Relaxed structures from a DFT study of N on Si's site at the stacking fault on (110) in WSi2 (I4/mmm)

They can include metastable forms and reference structures, such as a clean host or a free molecule. Learned potentials proposed many of the starting structures, and made any amorphous part.

A guest at one site (NSi87W44), relaxed in r2SCAN:
132
Lattice="9.0289 0 0 4.4602 7.8503 0 -2.2572 0 24.9182" pbc="T T T"
Si 1.117 0.649 1.174
Si 5.631 0.649 1.173
W 3.375 1.964 1.178
W 7.89 1.963 1.178
Si 5.634 3.278 1.174
Si 10.148 3.278 1.174
Si 3.347 4.574 1.174
Si 7.861 4.574 1.174
W 5.605 5.888 1.178
W 10.12 5.888 1.179
Si 7.864 7.203 1.174
Si 12.378 7.203 1.175
Si 6.786 1.312 3.448
Si 4.497 2.607 3.449
Si 9.012 2.608 3.447
Si 4.501 5.237 3.448
Si 9.016 5.237 3.448
Si 6.726 6.532 3.448
Si 11.242 6.532 3.448
Si 2.272 1.312 3.451
W 2.242 3.923 3.454
W 6.756 3.922 3.453
W 4.473 7.848 3.451
W 8.987 7.847 3.451
Si 1.135 0.641 5.726
Si 5.647 0.642 5.715
W 3.395 1.951 5.73
W 7.91 1.956 5.726
Si 5.65 3.27 5.73
Si 10.171 3.271 5.724
Si 3.363 4.561 5.724
Si 7.874 4.564 5.72
W 5.621 5.881 5.726
W 10.137 5.883 5.732
Si 7.883 7.196 5.718
Si 12.403 7.197 5.721
Si 2.298 1.307 8.014
Si 6.809 1.305 7.979
Si 4.497 2.591 8.033
Si 9.029 2.605 7.995
W 2.255 3.913 8.005
W 6.761 3.914 7.993
Si 4.517 5.227 8.002
Si 9.028 5.222 7.991
Si 6.737 6.528 7.984
Si 11.268 6.524 7.988
W 4.5 7.846 8.005
W 9.007 7.835 8.006
Si 5.749 0.633 10.203
W 7.906 1.963 10.222
W 5.643 5.888 10.247
W 10.156 5.862 10.237
Si 7.91 7.18 10.231
Si 1.17 0.642 10.296
W 3.405 1.929 10.346
Si 1.104 3.279 10.264
Si 5.634 3.284 10.258
Si 3.403 4.541 10.282
Si 7.904 4.571 10.268
Si 3.361 7.187 10.261
N 3.847 0.243 11.805
W 5.617 1.957 12.445
Si 9.997 7.248 12.397
Si 7.907 0.635 12.462
W 1.047 2.008 12.474
Si 3.307 3.237 12.522
Si 7.85 3.272 12.472
Si 5.611 4.58 12.485
Si 10.141 4.587 12.487
W 3.364 5.882 12.47
W 7.835 5.923 12.493
Si 5.625 7.271 12.512
W 6.713 0.013 14.669
Si -0.038 1.326 14.731
Si 4.45 1.324 14.725
Si 2.2 2.589 14.705
Si 6.694 2.631 14.714
W 4.449 3.938 14.732
W 8.964 3.947 14.728
Si 2.194 5.26 14.721
Si 6.713 5.251 14.734
Si 4.427 6.557 14.723
Si 8.919 6.575 14.704
W 2.194 0 14.8
Si 3.339 0.664 17.007
Si 7.845 0.663 16.993
W 1.077 1.983 17.003
W 5.596 1.973 16.992
Si 3.339 3.29 16.99
Si 7.858 3.294 16.997
Si 5.566 4.588 17.002
Si 10.079 4.585 16.993
W 3.305 5.906 16.995
W 7.834 5.898 17.004
Si 5.574 7.217 16.984
Si 10.086 7.22 16.982
W 2.233 0.012 19.276
W 6.748 0.013 19.273
Si -0.022 1.326 19.266
Si 4.493 1.327 19.27
Si 2.203 2.623 19.269
Si 6.719 2.623 19.27
W 4.464 3.938 19.271
W 8.978 3.938 19.276
Si 2.207 5.253 19.266
Si 6.724 5.254 19.269
Si 4.434 6.549 19.268
Si 8.95 6.548 19.268
Si -1.158 0.657 21.541
Si 3.356 0.657 21.542
W 1.1 1.971 21.548
W 5.614 1.972 21.548
Si 3.358 3.286 21.544
Si 7.874 3.286 21.544
Si 1.072 4.582 21.543
Si 5.586 4.582 21.542
W 3.33 5.896 21.547
W 7.845 5.897 21.548
Si 5.588 7.211 21.544
Si 10.103 7.211 21.543
W 2.251 0.005 23.822
W 6.766 0.005 23.822
Si -0.005 1.319 23.818
Si 4.51 1.319 23.818
Si 2.222 2.615 23.817
Si 6.737 2.615 23.817
W 4.481 3.93 23.822
W 8.996 3.93 23.822
Si 2.226 5.244 23.818
Si 6.74 5.244 23.818
Si 4.453 6.54 23.817
Si 8.967 6.541 23.818

A guest at one site (NSi87W44), relaxed in r2SCAN:
132
Lattice="9.0289 0 0 4.4602 7.8503 0 -2.2572 0 24.9182" pbc="T T T"
Si 1.114 0.648 1.168
Si 5.629 0.648 1.169
W 3.373 1.963 1.17
W 7.887 1.962 1.17
Si 5.631 3.277 1.168
Si 10.146 3.277 1.168
Si 3.344 4.573 1.169
Si 7.859 4.573 1.168
W 5.603 5.888 1.17
W 10.118 5.887 1.169
Si 7.862 7.202 1.169
Si 12.376 7.202 1.168
Si 2.262 1.314 3.439
Si 6.776 1.312 3.441
Si 4.488 2.607 3.439
Si 9.002 2.608 3.44
W 2.232 3.924 3.44
W 6.747 3.924 3.439
Si 4.493 5.239 3.439
Si 9.006 5.238 3.438
Si 6.718 6.534 3.439
Si 11.232 6.534 3.438
W 4.463 7.848 3.44
W 8.978 7.847 3.439
Si 1.115 0.641 5.708
Si 5.629 0.642 5.718
W 3.378 1.958 5.707
W 7.89 1.96 5.713
Si 5.64 3.276 5.705
Si 10.151 3.274 5.711
Si 3.349 4.569 5.703
Si 7.861 4.57 5.71
W 5.608 5.884 5.716
W 10.121 5.885 5.709
Si 7.865 7.2 5.71
Si 12.381 7.2 5.708
Si 2.253 1.292 7.969
Si 6.78 1.307 7.988
Si 4.502 2.621 7.964
Si 9.005 2.603 7.983
W 2.232 3.914 7.97
W 6.755 3.916 7.989
Si 4.493 5.234 7.98
Si 9.011 5.234 7.978
Si 6.732 6.536 8.012
Si 11.238 6.532 7.977
W 4.461 7.848 7.984
W 8.984 7.848 7.988
Si 1.162 0.601 10.249
Si 5.67 0.596 10.229
W 3.37 1.956 10.157
Si 1.094 3.299 10.219
Si 5.589 3.306 10.232
Si 7.896 4.57 10.233
W 5.593 5.875 10.228
W 10.145 5.865 10.224
Si 3.333 7.197 10.248
W 7.899 1.955 10.288
Si 3.375 4.547 10.256
Si 7.834 7.245 10.354
N 3.387 1.795 12.185
W 5.533 1.958 12.437
Si 7.936 0.635 12.482
W 1.248 1.954 12.471
Si 7.813 3.316 12.471
Si 5.601 4.579 12.471
Si 10.138 4.576 12.457
W 7.85 5.823 12.452
W 3.364 5.92 12.476
Si 5.711 7.232 12.472
Si 9.969 7.251 12.452
Si 3.302 3.451 12.659
W 6.771 0.007 14.708
Si -0.008 1.316 14.724
Si 4.496 1.3 14.726
Si 6.728 2.61 14.721
W 8.985 3.918 14.706
Si 2.212 5.263 14.743
Si 6.737 5.255 14.738
Si 4.466 6.556 14.734
Si 8.931 6.581 14.676
Si 2.221 2.601 14.776
W 4.486 3.952 14.771
W 6.682 7.847 14.809
Si -1.154 0.65 16.997
Si 3.366 0.651 17.014
W 1.101 1.98 17.011
W 5.621 1.966 16.998
Si 3.368 3.286 17.012
Si 7.883 3.285 16.996
Si 1.071 4.579 17.004
Si 5.6 4.586 17.023
W 3.332 5.894 17.009
W 7.863 5.886 17.007
Si 5.6 7.209 16.987
Si 10.11 7.209 16.99
W 2.252 0.005 19.279
W 6.767 0.007 19.276
Si -0.004 1.319 19.273
Si 4.513 1.32 19.273
Si 2.222 2.616 19.275
Si 6.739 2.615 19.273
W 4.485 3.93 19.28
W 8.997 3.93 19.28
Si 2.226 5.246 19.271
Si 6.745 5.247 19.274
Si 4.454 6.543 19.273
Si 8.97 6.541 19.27
Si -1.147 0.652 21.543
Si 3.368 0.652 21.543
W 1.112 1.966 21.548
W 5.627 1.966 21.548
Si 3.371 3.281 21.546
Si 7.885 3.281 21.544
Si 1.084 4.577 21.544
Si 5.599 4.578 21.544
W 3.342 5.891 21.547
W 7.857 5.892 21.548
Si 5.601 7.206 21.546
Si 10.115 7.206 21.544
W 2.256 0.002 23.818
W 6.771 0.002 23.818
Si 0 1.316 23.815
Si 4.515 1.316 23.815
Si 2.227 2.612 23.816
Si 6.742 2.612 23.815
W 4.486 3.927 23.818
W 9.001 3.927 23.817
Si 2.23 5.241 23.815
Si 6.745 5.241 23.815
Si 4.458 6.538 23.815
Si 8.972 6.538 23.815

A guest at one site (NSi87W44), relaxed in r2SCAN:
132
Lattice="9.0289 0 0 4.4602 7.8503 0 -2.2572 0 24.9182" pbc="T T T"
Si 1.114 0.648 1.178
Si 5.628 0.65 1.182
W 3.373 1.963 1.18
W 7.884 1.963 1.174
Si 5.629 3.276 1.185
Si 10.144 3.276 1.18
Si 3.345 4.573 1.182
Si 7.854 4.571 1.188
W 5.601 5.886 1.174
W 10.114 5.887 1.177
Si 7.859 7.201 1.18
Si 12.373 7.201 1.176
W 4.453 7.847 3.431
W 4.51 0.003 3.455
Si 2.254 1.313 3.461
Si 6.768 1.318 3.459
Si 4.487 2.612 3.481
Si 8.997 2.61 3.45
W 2.229 3.922 3.455
W 6.74 3.923 3.457
Si 4.489 5.234 3.459
Si 8.999 5.239 3.453
Si 6.713 6.536 3.451
Si 11.23 6.536 3.45
Si 1.103 0.643 5.689
Si 5.636 0.669 5.732
W 3.37 1.964 5.736
W 7.902 1.954 5.709
Si 10.136 3.278 5.719
Si 3.367 4.572 5.734
Si 7.85 4.571 5.716
W 5.604 5.907 5.709
W 10.117 5.888 5.727
Si 7.855 7.2 5.723
Si 12.369 7.198 5.716
Si 5.615 3.269 5.843
W 4.513 0.009 8.005
Si 2.07 1.217 7.959
Si 6.693 1.4 7.982
N 3.575 2.089 8.019
Si 8.985 2.612 7.985
W 2.238 3.919 8.006
W 6.803 3.961 8
Si 4.531 5.121 7.988
Si 8.991 5.235 7.981
Si 6.706 6.533 7.981
Si 11.219 6.537 7.978
W 4.42 7.832 7.982
Si 5.567 3.263 10.093
Si 1.135 0.646 10.249
Si 5.683 0.664 10.23
W 3.382 1.973 10.19
Si 1.074 3.279 10.236
Si 3.412 4.582 10.216
Si 7.889 4.57 10.244
W 10.119 5.89 10.228
Si 3.315 7.204 10.232
Si 7.82 7.204 10.228
W 7.908 1.957 10.257
W 5.604 5.914 10.251
Si 3.404 0.644 12.444
Si 3.359 3.28 12.433
Si 5.636 4.55 12.417
Si 7.921 0.638 12.461
W 1.136 1.96 12.462
W 5.63 1.966 12.457
Si 7.858 3.284 12.458
Si 10.154 4.569 12.456
W 3.346 5.886 12.465
W 7.869 5.892 12.464
Si 5.58 7.205 12.468
Si 10.094 7.211 12.452
W 2.262 0.001 14.719
W 6.777 0.001 14.718
Si 0.006 1.314 14.723
Si 4.524 1.314 14.716
Si 2.234 2.615 14.719
Si 6.744 2.613 14.718
W 4.492 3.926 14.716
W 9.005 3.924 14.714
Si 2.238 5.237 14.722
Si 6.748 5.237 14.713
Si 4.462 6.534 14.722
Si 8.976 6.538 14.722
Si -1.143 0.646 16.997
Si 3.372 0.647 16.997
W 1.119 1.963 16.991
W 5.633 1.962 16.991
Si 3.381 3.279 16.994
Si 7.894 3.279 16.995
Si 1.087 4.571 16.997
Si 5.602 4.571 16.994
W 3.348 5.888 16.992
W 7.863 5.887 16.99
Si 5.611 7.204 16.995
Si 10.124 7.204 16.997
W 2.26 0 19.269
W 6.774 0 19.269
Si 0.005 1.315 19.271
Si 4.519 1.315 19.271
Si 2.23 2.61 19.271
Si 6.745 2.61 19.271
W 4.49 3.925 19.268
W 9.004 3.925 19.269
Si 2.235 5.24 19.271
Si 6.749 5.24 19.27
Si 4.46 6.535 19.271
Si 8.974 6.535 19.271
Si -1.142 0.648 21.547
Si 3.372 0.648 21.547
W 1.117 1.962 21.544
W 5.631 1.962 21.543
Si 3.375 3.277 21.548
Si 7.889 3.277 21.547
Si 1.088 4.573 21.547
Si 5.602 4.573 21.547
W 3.346 5.888 21.543
W 7.861 5.887 21.544
Si 5.605 7.202 21.547
Si 10.12 7.202 21.547
W 2.257 -0.001 23.819
W 6.772 0 23.818
Si 0.002 1.314 23.824
Si 4.515 1.314 23.823
Si 2.229 2.611 23.825
Si 6.743 2.611 23.823
W 4.487 3.925 23.819
W 9.002 3.925 23.82
Si 2.232 5.239 23.823
Si 6.745 5.238 23.823
Si 4.459 6.535 23.823
Si 8.973 6.535 23.822

A guest at one site (NSi87W44), relaxed in r2SCAN:
132
Lattice="9.0289 0 0 4.4602 7.8503 0 -2.2572 0 24.9182" pbc="T T T"
Si 5.629 0.647 1.178
Si 1.119 0.65 1.209
W 3.371 1.961 1.184
W 7.89 1.957 1.182
Si 5.63 3.275 1.181
Si 10.148 3.271 1.187
Si 3.344 4.574 1.178
Si 7.863 4.575 1.178
W 5.601 5.892 1.182
W 10.113 5.885 1.157
Si 7.859 7.206 1.187
Si 12.372 7.199 1.189
Si 6.766 1.313 3.448
Si 4.487 2.609 3.443
W 2.234 3.946 3.432
W 6.748 3.926 3.45
Si 4.486 5.232 3.448
Si 8.999 5.236 3.447
Si 11.225 6.532 3.421
W 8.996 7.841 3.432
W 0.003 0 3.466
Si 9.028 2.612 3.462
Si 6.733 6.557 3.461
Si 2.245 1.306 3.571
Si 5.619 0.645 5.712
W 3.441 2 5.716
W 7.9 1.951 5.723
Si 10.194 3.156 5.708
Si 5.626 3.271 5.709
Si 3.337 4.563 5.713
Si 7.85 4.568 5.71
W 5.601 5.902 5.723
W 10.087 5.869 5.718
Si 12.207 7.105 5.677
Si 7.783 7.3 5.706
N 0.227 0.128 5.752
Si 2.245 1.305 7.851
W 0.008 0.004 7.977
Si 6.765 1.312 7.973
Si 4.485 2.614 7.976
Si 9.03 2.619 7.961
W 2.235 3.946 7.997
W 6.749 3.926 7.984
Si 4.485 5.228 7.971
Si 9.001 5.234 7.974
Si 11.228 6.535 7.985
Si 6.738 6.557 7.962
W 8.995 7.844 7.999
Si 5.659 0.645 10.233
Si 1.162 0.651 10.195
W 3.372 1.961 10.229
W 7.89 1.96 10.223
Si 1.092 3.276 10.225
Si 5.6 3.279 10.231
Si 3.376 4.568 10.23
Si 7.895 4.571 10.233
W 5.603 5.891 10.221
Si 3.307 7.203 10.221
Si 7.83 7.209 10.225
W 10.115 5.887 10.254
Si 5.578 7.208 12.446
Si 3.398 0.645 12.455
Si 7.916 0.646 12.454
W 1.114 1.96 12.463
W 5.631 1.964 12.468
Si 3.348 3.277 12.453
Si 7.862 3.278 12.456
Si 5.629 4.574 12.457
Si 10.147 4.564 12.46
W 3.351 5.887 12.465
W 7.856 5.888 12.468
Si 10.088 7.21 12.461
W 2.259 0.001 14.723
W 6.773 0 14.72
Si 0.005 1.312 14.725
Si 4.517 1.313 14.726
Si 2.229 2.611 14.725
Si 6.743 2.613 14.727
W 4.488 3.925 14.722
W 9.005 3.925 14.721
Si 2.235 5.239 14.725
Si 6.749 5.238 14.726
Si 4.46 6.538 14.724
Si 8.973 6.537 14.726
Si -1.145 0.646 17.002
Si 3.369 0.646 17.001
W 1.116 1.962 16.995
W 5.631 1.962 16.995
Si 3.378 3.278 17.001
Si 7.892 3.278 17.002
Si 1.085 4.571 17.001
Si 5.599 4.571 17.001
W 3.347 5.888 16.995
W 7.861 5.887 16.995
Si 5.608 7.204 17.001
Si 10.123 7.204 17.001
W 6.773 0 19.272
Si 0.004 1.315 19.276
Si 4.518 1.314 19.276
Si 2.229 2.609 19.276
Si 6.744 2.61 19.276
W 4.488 3.924 19.272
W 9.003 3.925 19.272
Si 2.234 5.24 19.276
Si 6.748 5.24 19.275
Si 4.459 6.535 19.276
Si 8.974 6.535 19.276
W 6.719 7.849 19.271
W 1.116 1.962 21.546
W 5.631 1.963 21.547
W 3.347 5.887 21.547
W 7.861 5.887 21.545
Si -1.142 0.648 21.553
Si 3.372 0.648 21.552
Si 3.373 3.276 21.552
Si 7.889 3.276 21.551
Si 1.088 4.572 21.552
Si 5.602 4.573 21.551
Si 5.605 7.202 21.551
Si 10.12 7.202 21.552
W 2.257 0.001 23.819
W 6.774 0.001 23.825
Si 0.002 1.314 23.831
Si 4.516 1.313 23.826
Si 2.226 2.609 23.834
Si 6.747 2.61 23.828
W 4.488 3.924 23.822
W 9.003 3.924 23.818
Si 2.232 5.239 23.826
Si 6.746 5.239 23.823
Si 4.461 6.538 23.828
Si 8.975 6.536 23.824

A guest at one site (NSi87W44), relaxed in r2SCAN:
132
Lattice="9.0289 0 0 4.4602 7.8503 0 -2.2572 0 24.9182" pbc="T T T"
N 0.238 0.137 1.173
Si 5.621 0.647 1.168
W 3.439 2.001 1.17
W 7.9 1.951 1.17
Si 10.19 3.156 1.168
Si 5.622 3.271 1.169
Si 3.34 4.567 1.168
Si 7.853 4.57 1.168
W 5.599 5.904 1.17
W 10.086 5.869 1.17
Si 12.212 7.106 1.165
Si 7.778 7.299 1.168
Si 2.244 1.305 3.307
W 0.003 0.001 3.419
Si 6.765 1.313 3.432
Si 4.485 2.609 3.436
Si 9.028 2.616 3.419
W 6.748 3.927 3.436
Si 4.484 5.231 3.432
Si 9 5.237 3.431
Si 11.228 6.534 3.448
Si 6.735 6.557 3.42
W 2.234 3.946 3.452
W 8.996 7.842 3.453
Si 1.118 0.649 5.668
Si 5.627 0.645 5.699
W 3.371 1.961 5.705
W 7.891 1.957 5.705
Si 5.633 3.277 5.696
Si 10.151 3.273 5.69
Si 3.342 4.572 5.698
Si 7.86 4.574 5.699
W 5.6 5.893 5.705
W 10.113 5.885 5.729
Si 7.862 7.208 5.691
Si 12.374 7.2 5.688
W 0.002 0 7.978
W 4.514 0 7.985
Si 2.26 1.312 7.964
Si 6.775 1.311 7.969
Si 4.483 2.61 7.961
Si 9.002 2.612 7.967
W 2.231 3.923 7.985
W 6.745 3.924 7.98
Si 4.49 5.237 7.969
Si 9.004 5.237 7.971
Si 6.717 6.54 7.967
Si 11.231 6.538 7.97
Si 1.143 0.646 10.235
Si 5.657 0.646 10.237
W 3.373 1.962 10.236
W 7.888 1.963 10.234
Si 1.089 3.279 10.236
Si 5.602 3.278 10.236
Si 3.374 4.57 10.236
Si 7.887 4.571 10.238
W 5.604 5.887 10.235
W 10.118 5.888 10.237
Si 3.32 7.205 10.235
Si 7.833 7.205 10.236
Si 3.4 0.645 12.468
Si 7.914 0.646 12.468
W 1.116 1.962 12.473
W 5.63 1.962 12.473
Si 3.347 3.28 12.467
Si 7.861 3.279 12.468
Si 5.629 4.57 12.468
Si 10.144 4.57 12.468
W 3.346 5.887 12.472
W 7.86 5.888 12.474
Si 5.576 7.205 12.467
Si 10.091 7.205 12.467
W 2.258 0 14.727
W 6.773 0.001 14.728
Si 0.003 1.313 14.737
Si 4.518 1.313 14.737
Si 2.228 2.613 14.737
Si 6.742 2.613 14.737
W 4.488 3.925 14.728
W 9.003 3.926 14.727
Si 2.234 5.238 14.737
Si 6.748 5.238 14.736
Si 4.458 6.538 14.736
Si 8.973 6.538 14.737
Si -1.146 0.647 17.014
Si 3.368 0.647 17.012
W 1.115 1.962 17
W 5.63 1.963 17.001
Si 3.376 3.278 17.012
Si 7.891 3.279 17.011
Si 1.084 4.571 17.012
Si 5.598 4.572 17.011
W 3.346 5.887 17.001
W 7.86 5.888 16.999
Si 5.607 7.204 17.011
Si 10.122 7.205 17.013
W 2.257 0.001 19.274
W 6.774 0.001 19.28
Si 0.002 1.315 19.29
Si 4.517 1.314 19.284
Si 2.225 2.609 19.293
Si 6.745 2.61 19.287
W 4.487 3.925 19.279
W 9.003 3.924 19.274
Si 2.232 5.24 19.284
Si 6.746 5.24 19.282
Si 4.459 6.538 19.287
Si 8.974 6.536 19.284
W 7.856 5.885 21.531
Si 3.372 0.647 21.555
Si -1.138 0.651 21.586
W 1.114 1.961 21.555
W 5.633 1.957 21.555
Si 3.373 3.276 21.558
Si 7.891 3.272 21.563
Si 1.087 4.574 21.555
Si 5.605 4.576 21.555
W 3.343 5.893 21.555
Si 5.601 7.206 21.563
Si 10.114 7.199 21.565
W 6.774 0.001 23.838
Si 4.506 1.313 23.823
Si 2.228 2.61 23.819
Si 6.771 2.616 23.835
W 4.491 3.927 23.822
W 9.005 3.946 23.805
Si 2.226 5.231 23.823
Si 6.741 5.236 23.824
Si 8.971 6.534 23.805
Si 4.477 6.557 23.835
W 6.738 7.842 23.805
Si -0.014 1.305 23.946

A guest at one site (NSi87W44), relaxed in r2SCAN:
132
Lattice="9.0289 0 0 4.4602 7.8503 0 -2.2572 0 24.9182" pbc="T T T"
Si 5.615 3.267 1.036
Si 5.647 0.669 1.148
W 3.375 1.964 1.147
Si 3.372 4.578 1.148
Si 1.112 0.646 1.178
W 7.908 1.955 1.18
Si 10.136 3.275 1.161
Si 7.858 4.572 1.165
W 5.606 5.909 1.18
W 10.12 5.889 1.163
Si 7.856 7.193 1.161
Si 12.371 7.199 1.16
W 4.512 0.005 3.43
Si 2.255 1.311 3.419
Si 6.771 1.319 3.42
Si 4.491 2.613 3.398
Si 9.001 2.609 3.429
W 2.234 3.92 3.43
W 6.743 3.924 3.43
Si 4.492 5.235 3.42
Si 9.003 5.239 3.426
Si 6.715 6.536 3.428
Si 11.234 6.537 3.429
W 4.456 7.847 3.454
Si 1.113 0.646 5.699
Si 5.627 0.648 5.696
W 3.375 1.963 5.707
W 7.887 1.963 5.713
Si 5.634 3.278 5.693
Si 10.149 3.277 5.698
Si 3.344 4.571 5.696
Si 7.853 4.569 5.69
W 5.604 5.886 5.713
W 10.117 5.887 5.709
Si 7.864 7.203 5.698
Si 12.378 7.203 5.7
Si 2.262 1.312 7.971
Si 6.774 1.312 7.972
Si 4.486 2.612 7.97
Si 9 2.612 7.972
W 2.23 3.925 7.982
W 6.744 3.924 7.983
Si 4.491 5.237 7.972
Si 9.004 5.236 7.971
Si 6.716 6.536 7.972
Si 11.23 6.537 7.973
W 4.461 7.849 7.984
W 8.975 7.849 7.982
Si 1.143 0.645 10.241
Si 5.657 0.645 10.241
W 3.374 1.962 10.238
W 7.888 1.962 10.237
Si 1.089 3.279 10.24
Si 5.603 3.279 10.24
Si 3.372 4.57 10.241
Si 7.887 4.57 10.241
W 5.603 5.887 10.237
W 10.118 5.887 10.238
Si 3.319 7.205 10.241
Si 7.834 7.204 10.24
Si 3.4 0.645 12.472
Si 7.915 0.645 12.472
W 1.115 1.962 12.475
W 5.631 1.962 12.475
Si 3.346 3.279 12.473
Si 7.861 3.279 12.472
Si 5.63 4.57 12.472
Si 10.144 4.571 12.472
W 3.346 5.888 12.475
W 7.859 5.887 12.475
Si 5.576 7.204 12.472
Si 10.091 7.204 12.471
W 2.259 0 14.73
W 6.773 0.001 14.729
Si 0.004 1.313 14.742
Si 4.517 1.313 14.74
Si 2.229 2.613 14.742
Si 6.742 2.613 14.741
W 4.488 3.925 14.729
W 9.003 3.926 14.73
Si 2.233 5.238 14.74
Si 6.747 5.237 14.741
Si 4.459 6.537 14.741
Si 8.973 6.538 14.74
Si -1.145 0.647 17.014
Si 3.37 0.649 17.017
W 1.117 1.964 17.005
W 5.629 1.964 16.999
Si 3.376 3.279 17.02
Si 7.891 3.278 17.014
Si 1.087 4.571 17.017
Si 5.596 4.57 17.023
W 3.346 5.887 16.999
W 7.86 5.888 17.004
Si 5.606 7.204 17.014
Si 10.121 7.203 17.012
W 2.255 0.005 19.283
Si -0.002 1.312 19.294
Si 4.514 1.319 19.292
Si 2.234 2.613 19.315
Si 6.744 2.609 19.284
W 4.486 3.924 19.283
W 9.005 3.92 19.283
Si 2.235 5.235 19.292
Si 6.746 5.239 19.286
Si 4.458 6.536 19.284
Si 8.977 6.538 19.284
W 11.228 7.848 19.259
Si -1.145 0.647 21.535
W 5.651 1.955 21.533
Si 5.601 4.573 21.548
W 3.349 5.909 21.533
W 7.863 5.889 21.55
Si 3.39 0.67 21.564
W 1.118 1.964 21.565
Si 7.879 3.276 21.551
Si 1.115 4.579 21.564
Si 5.599 7.194 21.552
Si 10.114 7.199 21.552
Si 3.358 3.268 21.676
W 2.254 0.017 23.815
Si -0.162 1.219 23.815
Si 4.433 1.412 23.816
N 1.353 2.101 23.815
Si 6.736 2.61 23.815
W 9.015 3.913 23.815
W 4.554 3.963 23.815
Si 2.276 5.119 23.816
Si 6.737 5.234 23.815
Si 4.455 6.529 23.815
Si 8.968 6.532 23.815
W 11.201 7.832 23.815
